ScZrCu6 (P4/mmm)

ScZrCu6 was built from ScZrRh6 (P4/mmm; itself a constructed crystal) by replacing Rh by Cu.

Structure relaxed by r2SCAN in a DFT program. Also run on that structure: the hybrid HSE06. Relaxed separately: PBEsol and the machine-learned potential PET-OMat-S.

Computing times, on virtual CPUs of a shared AMD EPYC server
Method | k-points | One run
r2SCAN | 7×7×10 | 76 s on 1 CPU
PBEsol | 7×7×10 | 51 s on 1 CPU
r2SCAN+SOC | 7×7×10 | 84 s on 2 CPUs
HSE06 | 6×6×8 | 50 s on 6 CPUs
HSE12 | 6×6×8 | 65 s on 6 CPUs
PET-OMat-S | n/a | under 1 s on 1 CPU
One run is the wall time to compute the 8-atom cell from scratch, at fixed geometry with those k-points, plus any analysis of its bands, orbitals and charges, which differs between methods.

A machine-learned potential finds that this structure, once disturbed, distorts and gains at least 97 meV per atom. HSE06 tends to make a metal's bands too wide and its moments too large, so a GGA is often nearer to measurement. The density of states is a broadened average over interpolated bands, and can be 20% or more from the value at the Fermi level itself.

Tetragonal, P4/mmm (No. 123), with a = 5.519 Å, c = 3.827 Å
Sc 1a (0, 0, 0)
Zr 1c (1/2, 1/2, 0)
Cu 2f (0, 1/2, 0), 4k (0.249, 0.249, 1/2)

Property | Method and value
Formation energy (eV/atom) | r2SCAN gives 0.058, PBEsol gives 0.052, PET-OMat-S gives 0.034
Volume per atom (Å³) | r2SCAN gives 14.57, PBEsol gives 14.27, PET-OMat-S gives 14.95
Bulk modulus (GPa) | PBEsol gives 125, PET-OMat-S gives 136
Density of states at E_F (states/eV per atom) | r2SCAN gives 0.80, HSE06 gives 0.64, PBEsol gives 0.88
Highest phonon at Γ (cm⁻¹) | PBEsol gives 237, PET-OMat-S gives 232

It has no band gap in r2SCAN. It has none in HSE06 or HSE12 either.

At 0 K, PBEsol finds it unstable, with imaginary vibration at the zone centre (down to 58i cm⁻¹). In r2SCAN it is unstable against its elements.